Relaxed structures: P63/mmc PtSn(10-11) on Fm-3m Cu(111)

4 cells of PtSn(10-11) on 19 of Cu(111), with [2-1-1-3] along [2-31]; the film is strained by +0.3% and −3.1% in the plane and +1.7% along its normal. The learned potential PET-MAD placed the film on the substrate, for up to three pairs of terminations. DFT then relaxed up to 6 Å on each side of the interface, with the rest of the substrate held and the rest of the film rigid, and the same atoms of each slab alone.

The interface (114 Cu, 32 Pt and 32 Sn atoms), relaxed in r2SCAN+rVV10:
178
Lattice="-1.262 6.5574 0 -15.1436 -4.3716 0 0 0 35.84" pbc="T T F"
Cu -13.881 -3.648 6.673
Cu -15.143 -1.462 6.673
Cu -12.619 -1.462 6.673
Cu -10.095 -1.462 6.673
Cu -7.571 -1.462 6.673
Cu -13.881 0.724 6.673
Cu -11.357 0.724 6.673
Cu -8.833 0.724 6.673
Cu -6.309 0.724 6.673
Cu -3.785 0.724 6.673
Cu -1.261 0.724 6.673
Cu -12.619 2.909 6.673
Cu -10.095 2.909 6.673
Cu -7.571 2.909 6.673
Cu -5.047 2.909 6.673
Cu -2.523 2.91 6.673
Cu -6.309 5.095 6.673
Cu -3.785 5.095 6.673
Cu -1.261 5.095 6.673
Cu -15.144 -2.92 8.701
Cu -12.62 -2.92 8.701
Cu -13.882 -0.734 8.701
Cu -11.358 -0.734 8.701
Cu -8.834 -0.734 8.701
Cu -6.31 -0.734 8.701
Cu -3.786 -0.734 8.701
Cu -15.144 1.452 8.701
Cu -12.62 1.452 8.701
Cu -10.096 1.452 8.701
Cu -7.572 1.452 8.701
Cu -5.048 1.452 8.701
Cu -2.524 1.452 8.701
Cu -11.358 3.638 8.701
Cu -8.834 3.638 8.701
Cu -6.31 3.638 8.701
Cu -3.786 3.638 8.701
Cu -1.262 3.638 8.701
Cu -2.524 5.824 8.701
Cu -15.139 -4.369 10.733
Cu -13.877 -2.184 10.733
Cu -11.353 -2.184 10.733
Cu -8.829 -2.184 10.733
Cu -15.139 0.002 10.733
Cu -12.615 0.002 10.733
Cu -10.091 0.002 10.733
Cu -7.567 0.002 10.733
Cu -5.043 0.002 10.733
Cu -2.519 0.002 10.733
Cu -13.877 2.188 10.733
Cu -11.353 2.188 10.733
Cu -8.829 2.188 10.733
Cu -6.305 2.188 10.733
Cu -3.781 2.188 10.733
Cu -1.257 2.188 10.733
Cu -7.567 4.374 10.733
Cu -5.043 4.374 10.733
Cu -2.519 4.374 10.733
Cu -3.812 0.742 12.734
Cu -13.887 -3.639 12.764
Cu -7.574 -1.45 12.805
Cu -15.129 -1.435 12.781
Cu -12.619 -1.426 12.783
Cu -10.101 -1.427 12.753
Cu -8.844 0.747 12.822
Cu -6.322 0.722 12.817
Cu -1.266 0.725 12.772
Cu -13.882 0.759 12.836
Cu -11.364 0.775 12.833
Cu -12.646 2.913 12.758
Cu -10.063 2.902 12.759
Cu -7.551 2.893 12.779
Cu -5.03 2.911 12.783
Cu -2.5 2.93 12.754
Cu -6.322 5.095 12.785
Cu -3.778 5.117 12.793
Cu -1.26 5.131 12.82
Cu -2.586 1.43 14.732
Cu -11.34 3.602 14.651
Cu -15.134 -2.924 14.772
Cu -12.672 -2.897 14.784
Cu -11.357 -0.674 14.82
Cu -8.858 -0.709 14.832
Cu -3.803 -0.658 14.758
Cu -8.757 3.593 14.8
Cu -6.272 3.598 14.805
Cu -3.718 3.63 14.787
Cu -1.239 3.688 14.816
Cu -6.295 -0.758 14.908
Cu -13.875 -0.683 14.861
Cu -7.59 1.406 14.931
Cu -5.071 1.435 14.866
Cu -15.145 1.521 14.926
Cu -12.635 1.524 15.008
Cu -10.107 1.476 15.001
Cu -2.547 5.854 14.955
Cu -11.247 -2.321 16.567
Cu -8.89 -2.332 16.594
Cu -1.356 2.061 16.587
Cu -4.925 4.538 16.603
Cu -13.997 -2.159 16.885
Cu -12.609 -0.034 16.949
Cu -15.12 0.101 16.892
Cu -6.337 2.005 16.939
Cu -3.802 2.171 16.866
Cu -7.379 4.248 16.9
Cu -7.584 -0.213 16.999
Cu -2.485 4.329 17.003
Cu -10.11 -0.122 17.056
Cu -5.024 -0.023 17.069
Cu -2.506 0.025 17.112
Cu -0.029 0.032 17.078
Cu -8.818 2.058 17.101
Cu -11.32 2.102 17.217
Cu -13.878 2.263 17.172
Pt -12.2 -1.922 18.699
Pt -0.91 2.99 18.715
Pt -5.153 3.418 18.678
Pt -9.1 4.162 18.721
Sn -15.852 1.002 19.55
Sn -3.609 -0.76 19.582
Sn -11.81 0.428 19.598
Sn -7.704 -0.065 19.699
Pt -1.358 0.597 19.751
Pt -9.572 1.786 19.779
Pt -5.391 1.144 19.929
Pt -13.604 2.32 19.945
Sn -10.093 -2.755 20.148
Sn -3.109 2.618 20.175
Sn -14.237 -2.349 20.323
Sn -7.236 3.121 20.279
Pt -9.829 -0.41 21.43
Pt -13.931 0.09 21.429
Pt -2.861 4.997 21.396
Pt -5.718 -1.03 21.452
Sn -1.336 0.781 22.633
Sn -5.422 1.327 22.688
Sn -9.54 1.922 22.651
Sn -13.631 2.435 22.701
Pt -10.108 -2.663 22.937
Pt -3.153 2.778 22.941
Pt -14.222 -2.118 23
Pt -7.252 3.327 22.989
Sn -11.94 -0.668 23.146
Sn -0.897 4.255 23.144
Sn -4.967 4.786 23.141
Sn -7.833 -1.221 23.152
Pt -3.437 0.564 24.448
Pt -7.539 1.111 24.448
Pt -11.64 1.657 24.448
Pt -15.742 2.204 24.448
Sn -10.107 -2.571 25.727
Sn -14.209 -2.025 25.727
Sn -3.167 2.893 25.727
Sn -7.268 3.44 25.727
Pt -7.833 -1.126 25.934
Pt -11.934 -0.579 25.934
Pt -0.892 4.339 25.934
Pt -4.993 4.885 25.934
Sn -1.453 -0.209 26.193
Sn -5.554 0.337 26.193
Sn -9.656 0.884 26.193
Sn -13.757 1.43 26.193
Pt -12.21 -2.761 27.519
Pt -1.167 2.157 27.519
Pt -5.269 2.703 27.519
Pt -9.37 3.25 27.519
Sn -7.843 -0.976 28.762
Sn -11.944 -0.43 28.762
Sn -0.902 4.488 28.762
Sn -5.003 5.035 28.762
Pt -1.482 -0.209 28.875
Pt -5.584 0.338 28.875
Pt -9.685 0.884 28.875
Pt -13.786 1.431 28.875
Sn -14.343 -3.084 29.219
Sn -3.301 1.834 29.219
Sn -7.402 2.381 29.219
Sn -11.504 2.927 29.219

The strained slab of P63/mmc PtSn(10-11) alone (32 Pt and 32 Sn atoms), relaxed in r2SCAN+rVV10:
64
Lattice="-1.262 6.5574 0 -15.1436 -4.3716 0 0 0 24" pbc="T T F"
Pt -12.074 -1.902 6.72
Pt -1.031 3.016 6.72
Pt -5.133 3.562 6.72
Pt -9.234 4.108 6.72
Sn -3.598 -0.658 7.666
Sn -7.699 -0.111 7.665
Sn -11.8 0.435 7.666
Sn -15.902 0.981 7.666
Pt -1.333 0.715 8.066
Pt -5.434 1.261 8.066
Pt -9.536 1.808 8.067
Pt -13.637 2.354 8.067
Sn -10.098 -2.749 8.206
Sn -14.199 -2.203 8.206
Sn -3.157 2.715 8.206
Sn -7.259 3.262 8.206
Pt -5.713 -0.972 9.527
Pt -9.814 -0.426 9.527
Pt -13.916 0.121 9.527
Pt -2.874 5.039 9.527
Sn -1.34 0.817 10.787
Sn -5.441 1.364 10.787
Sn -9.543 1.91 10.787
Sn -13.644 2.457 10.787
Pt -10.112 -2.67 10.998
Pt -14.214 -2.124 10.998
Pt -3.172 2.794 10.998
Pt -7.273 3.341 10.999
Sn -7.834 -1.222 11.229
Sn -11.936 -0.675 11.229
Sn -0.894 4.243 11.229
Sn -4.995 4.789 11.229
Pt -3.451 0.577 12.521
Pt -7.552 1.123 12.521
Pt -11.654 1.67 12.521
Pt -15.755 2.216 12.521
Sn -10.121 -2.558 13.801
Sn -14.222 -2.012 13.801
Sn -3.18 2.906 13.801
Sn -7.281 3.453 13.801
Pt -7.846 -1.113 14.007
Pt -11.947 -0.567 14.007
Pt -0.905 4.352 14.007
Pt -5.006 4.898 14.007
Sn -1.466 -0.197 14.267
Sn -5.568 0.35 14.267
Sn -9.669 0.896 14.267
Sn -13.771 1.443 14.267
Pt -12.223 -2.749 15.592
Pt -1.181 2.169 15.592
Pt -5.282 2.716 15.592
Pt -9.384 3.262 15.592
Sn -7.856 -0.964 16.836
Sn -11.957 -0.417 16.836
Sn -0.915 4.501 16.836
Sn -5.017 5.047 16.836
Pt -1.496 -0.196 16.949
Pt -5.597 0.35 16.949
Pt -9.698 0.897 16.949
Pt -13.8 1.443 16.949
Sn -14.357 -3.071 17.293
Sn -3.314 1.847 17.293
Sn -7.416 2.394 17.293
Sn -11.517 2.94 17.293

The interface (114 Cu, 32 Pt and 32 Sn atoms), relaxed in r2SCAN+rVV10:
178
Lattice="-1.262 6.5574 0 -15.1436 -4.3716 0 0 0 36" pbc="T T F"
Cu -13.881 -3.648 6.576
Cu -15.143 -1.462 6.576
Cu -12.619 -1.462 6.576
Cu -10.095 -1.462 6.576
Cu -7.571 -1.462 6.576
Cu -13.881 0.724 6.576
Cu -11.357 0.724 6.576
Cu -8.833 0.724 6.576
Cu -6.309 0.724 6.576
Cu -3.785 0.724 6.576
Cu -1.261 0.724 6.576
Cu -12.619 2.909 6.576
Cu -10.095 2.909 6.576
Cu -7.571 2.909 6.576
Cu -5.047 2.909 6.576
Cu -2.523 2.91 6.576
Cu -6.309 5.095 6.576
Cu -3.785 5.095 6.576
Cu -1.261 5.095 6.576
Cu -15.144 -2.92 8.604
Cu -12.62 -2.92 8.604
Cu -13.882 -0.734 8.604
Cu -11.358 -0.734 8.604
Cu -8.834 -0.734 8.604
Cu -6.31 -0.734 8.604
Cu -3.786 -0.734 8.604
Cu -15.144 1.452 8.604
Cu -12.62 1.452 8.604
Cu -10.096 1.452 8.604
Cu -7.572 1.452 8.604
Cu -5.048 1.452 8.604
Cu -2.524 1.452 8.604
Cu -11.358 3.638 8.604
Cu -8.834 3.638 8.604
Cu -6.31 3.638 8.604
Cu -3.786 3.638 8.604
Cu -1.262 3.638 8.604
Cu -2.524 5.824 8.604
Cu -15.139 -4.369 10.636
Cu -13.877 -2.184 10.636
Cu -11.353 -2.184 10.636
Cu -8.829 -2.184 10.636
Cu -15.139 0.002 10.636
Cu -12.615 0.002 10.636
Cu -10.091 0.002 10.636
Cu -7.567 0.002 10.636
Cu -5.043 0.002 10.636
Cu -2.519 0.002 10.636
Cu -13.877 2.188 10.636
Cu -11.353 2.188 10.636
Cu -8.829 2.188 10.636
Cu -6.305 2.188 10.636
Cu -3.781 2.188 10.636
Cu -1.257 2.188 10.636
Cu -7.567 4.374 10.636
Cu -5.043 4.374 10.636
Cu -2.519 4.374 10.636
Cu -13.882 -3.624 12.674
Cu -7.574 -1.459 12.686
Cu -5.049 -1.452 12.685
Cu -15.148 -1.445 12.7
Cu -12.616 -1.432 12.675
Cu -10.095 -1.447 12.713
Cu -13.879 0.746 12.67
Cu -11.349 0.731 12.69
Cu -8.828 0.722 12.692
Cu -6.304 0.723 12.684
Cu -3.769 0.738 12.673
Cu -1.25 0.721 12.704
Cu -12.609 2.931 12.677
Cu -10.091 2.921 12.695
Cu -7.57 2.916 12.691
Cu -5.041 2.932 12.675
Cu -2.51 2.916 12.71
Cu -3.77 5.102 12.683
Cu -1.263 5.092 12.7
Cu -15.146 -2.89 14.747
Cu -12.611 -2.865 14.686
Cu -6.333 -0.76 14.744
Cu -13.886 -0.681 14.719
Cu -3.764 -0.736 14.689
Cu -7.557 1.43 14.728
Cu -15.153 1.472 14.693
Cu -12.604 1.469 14.706
Cu -10.081 1.451 14.729
Cu -5.031 1.469 14.68
Cu -6.316 3.646 14.739
Cu -3.766 3.649 14.743
Cu -10.09 -2.908 14.761
Cu -11.366 -0.72 14.779
Cu -8.822 -0.742 14.776
Cu -2.495 1.451 14.753
Cu -8.829 3.644 14.761
Cu -1.266 3.648 14.832
Cu -2.512 5.798 14.785
Cu -5.033 -0.046 16.631
Cu -13.898 2.261 16.631
Cu -13.866 -2.096 16.712
Cu -8.784 2.182 16.74
Cu -6.271 2.153 16.726
Cu -3.791 2.179 16.722
Cu -5.041 4.37 16.738
Cu -15.117 -4.34 16.757
Cu -11.326 -2.187 16.834
Cu -12.613 0.032 16.845
Cu -10.087 -0.02 16.791
Cu -2.541 -0.015 16.781
Cu -15.125 0.067 16.825
Cu -11.34 2.165 16.759
Cu -8.845 -2.205 16.856
Cu -7.553 -0.036 16.907
Cu -1.256 2.195 16.898
Cu -7.532 4.348 16.925
Cu -2.536 4.357 17.115
Sn -1.205 -0.024 19.025
Sn -5.3 0.722 18.988
Sn -9.428 1.181 19.009
Sn -13.474 1.566 18.983
Pt -14.025 -2.927 19.063
Pt -2.931 2.135 19.12
Pt -7.178 2.751 19.081
Pt -11.27 3.276 19.095
Sn -7.734 -1.872 19.249
Sn -11.864 -1.365 19.266
Sn -15.782 -0.9 19.266
Sn -4.827 4.044 19.309
Pt -3.344 -0.174 20.65
Pt -7.408 0.405 20.633
Pt -11.504 0.923 20.662
Pt -15.6 1.402 20.663
Sn -14.063 -2.756 21.822
Sn -7.131 2.768 21.844
Sn -11.234 3.296 21.846
Sn -3.027 2.193 21.863
Pt -7.708 -1.827 22.119
Pt -11.803 -1.3 22.134
Pt -0.744 3.585 22.137
Pt -4.854 4.177 22.147
Sn -5.435 -0.391 22.388
Sn -9.521 0.158 22.39
Sn -13.62 0.68 22.405
Sn -2.573 5.6 22.387
Pt -1.038 1.401 23.639
Pt -5.145 1.964 23.635
Pt -9.239 2.518 23.634
Pt -13.341 3.052 23.633
Sn -7.701 -1.708 24.924
Sn -11.803 -1.162 24.924
Sn -0.76 3.756 24.924
Sn -4.862 4.303 24.924
Pt -5.426 -0.27 25.144
Pt -9.528 0.276 25.144
Pt -13.629 0.823 25.144
Pt -2.587 5.741 25.144
Sn -14.193 -3.748 25.379
Sn -3.151 1.17 25.379
Sn -7.252 1.717 25.379
Sn -11.354 2.263 25.379
Pt -9.813 -1.949 26.654
Pt -13.914 -1.403 26.654
Pt -2.872 3.515 26.654
Pt -6.973 4.062 26.654
Sn -5.437 -0.172 27.956
Sn -9.538 0.375 27.956
Sn -13.64 0.921 27.956
Sn -2.597 5.839 27.956
Pt -14.205 -3.646 28.108
Pt -3.163 1.272 28.108
Pt -7.264 1.819 28.108
Pt -11.366 2.365 28.108
Sn -11.938 -2.268 28.509
Sn -0.896 2.65 28.509
Sn -4.997 3.196 28.509
Sn -9.098 3.743 28.509
Pt -7.561 -0.474 29.47
Pt -11.663 0.072 29.47
Pt -15.764 0.619 29.47
Pt -4.722 5.537 29.47

The strained slab of P63/mmc PtSn(10-11) alone (32 Pt and 32 Sn atoms), relaxed in r2SCAN+rVV10:
64
Lattice="-1.262 6.5574 0 -15.1436 -4.3716 0 0 0 24" pbc="T T F"
Sn -1.182 0.113 6.657
Sn -5.283 0.66 6.658
Sn -9.385 1.206 6.658
Sn -13.486 1.753 6.658
Pt -14.041 -2.761 7.063
Pt -2.999 2.158 7.063
Pt -7.1 2.704 7.063
Pt -11.201 3.25 7.063
Sn -7.678 -1.988 7.16
Sn -11.78 -1.442 7.16
Sn -0.738 3.476 7.16
Sn -4.839 4.023 7.159
Pt -3.3 -0.19 8.403
Pt -7.402 0.356 8.403
Pt -11.503 0.903 8.404
Pt -15.605 1.449 8.404
Sn -14.062 -2.747 9.729
Sn -3.02 2.171 9.729
Sn -7.122 2.717 9.729
Sn -11.223 3.263 9.729
Pt -7.687 -1.831 9.972
Pt -11.788 -1.284 9.972
Pt -0.746 3.634 9.972
Pt -4.847 4.18 9.972
Sn -5.41 -0.389 10.171
Sn -9.512 0.157 10.171
Sn -13.613 0.704 10.171
Sn -2.571 5.622 10.171
Pt -1.031 1.406 11.478
Pt -5.132 1.952 11.478
Pt -9.234 2.498 11.478
Pt -13.335 3.045 11.478
Sn -7.694 -1.717 12.752
Sn -11.796 -1.171 12.752
Sn -0.753 3.747 12.752
Sn -4.855 4.294 12.752
Pt -5.42 -0.279 12.972
Pt -9.521 0.267 12.972
Pt -13.622 0.814 12.972
Pt -2.58 5.732 12.972
Sn -14.186 -3.757 13.207
Sn -3.144 1.161 13.207
Sn -7.245 1.708 13.207
Sn -11.347 2.254 13.207
Pt -9.806 -1.958 14.482
Pt -13.907 -1.412 14.482
Pt -2.865 3.506 14.482
Pt -6.966 4.053 14.482
Sn -5.43 -0.181 15.784
Sn -9.531 0.366 15.784
Sn -13.633 0.912 15.784
Sn -2.591 5.83 15.784
Pt -14.198 -3.655 15.936
Pt -3.156 1.263 15.936
Pt -7.257 1.81 15.936
Pt -11.359 2.356 15.936
Sn -11.931 -2.277 16.337
Sn -0.889 2.641 16.337
Sn -4.99 3.187 16.337
Sn -9.091 3.734 16.337
Pt -7.555 -0.483 17.298
Pt -11.656 0.063 17.298
Pt -15.757 0.61 17.298
Pt -4.715 5.528 17.298
